Relaxed structures: GaAs/GaAs0.375P0.625 on Al0.5Ga0.5P(001)

Each layer is strained to the substrate's lattice, and an alloy is one quasirandom cell.

A superlattice of the two layers (As35Ga48P13), relaxed in r2SCAN:
96
Lattice="7.706 0 0 0 7.706 0 0 0 34.1906" pbc="T T T"
Ga 7.692 3.89 0.723
Ga 7.692 7.669 0.723
Ga 3.866 3.856 0.753
Ga 3.866 7.703 0.753
As 1.918 3.859 2.178
As 5.787 3.86 2.204
As 1.918 7.7 2.178
As 5.787 7.699 2.204
Ga 1.918 1.927 3.629
Ga 5.789 1.927 3.645
Ga 1.926 5.78 3.641
Ga 5.78 5.78 3.658
As 0.004 1.927 5.099
As 3.849 1.927 5.083
As 0.004 5.78 5.102
As 3.849 5.78 5.099
Ga 3.851 0.004 6.546
Ga 3.851 3.849 6.546
Ga 0.002 0.001 6.551
Ga 0.002 3.853 6.551
As 1.928 0.001 8.001
As 5.778 0.001 8
As 1.928 3.852 8.001
As 5.778 3.852 8
Ga 1.927 1.926 9.452
Ga 5.779 1.927 9.455
Ga 1.927 5.78 9.451
Ga 5.779 5.78 9.454
As 0.003 1.926 10.904
As 3.85 1.927 10.904
As 0.003 5.78 10.906
As 3.85 5.78 10.904
Ga 0.005 0.002 12.358
Ga 3.848 0 12.355
Ga 0.005 3.851 12.358
Ga 3.848 3.853 12.355
As 1.928 0.003 13.82
As 5.778 0.003 13.796
As 5.778 3.85 13.796
As 1.928 3.85 13.82
Ga 5.771 1.927 15.249
Ga 5.78 5.78 15.236
Ga 1.935 1.927 15.281
Ga 1.926 5.78 15.271
As 3.87 1.927 16.731
As 7.689 1.927 16.703
As 3.871 5.78 16.702
As 7.689 5.78 16.703
Ga 7.66 0.001 18.153
Ga 3.9 3.868 18.172
Ga 7.66 3.852 18.153
Ga 3.9 7.692 18.172
As 1.919 3.863 19.561
P 5.788 3.862 19.565
As 1.919 7.696 19.561
P 5.788 7.697 19.565
Ga 5.782 1.927 20.908
Ga 5.82 5.78 20.945
Ga 1.927 1.927 20.985
Ga 1.884 5.78 21.022
As 3.873 1.927 22.395
As 7.689 1.927 22.393
As 3.869 5.78 22.392
P 7.688 5.78 22.379
Ga 3.861 3.856 23.842
Ga 7.698 3.905 23.789
Ga 3.861 7.703 23.842
Ga 7.698 7.654 23.789
P 1.911 3.869 25.166
P 5.796 3.868 25.169
P 1.911 7.69 25.166
P 5.796 7.691 25.169
Ga 1.877 1.927 26.504
Ga 5.828 1.927 26.489
Ga 5.783 5.78 26.536
Ga 1.925 5.78 26.552
As 3.864 1.927 27.9
P 7.694 1.927 27.897
P 3.867 5.78 27.896
P 7.695 5.78 27.897
Ga 7.666 3.855 29.247
Ga 7.666 7.704 29.247
Ga 3.898 3.905 29.298
Ga 3.898 7.654 29.298
As 1.911 3.872 30.677
P 5.798 3.87 30.671
As 1.911 7.688 30.677
P 5.798 7.689 30.671
Ga 5.783 1.927 32.003
Ga 1.927 1.927 32.089
Ga 1.866 5.78 32.149
Ga 5.835 5.78 32.062
As 3.877 1.927 33.496
As 7.684 1.927 33.498
As 3.872 5.78 33.495
P 7.682 5.78 33.521
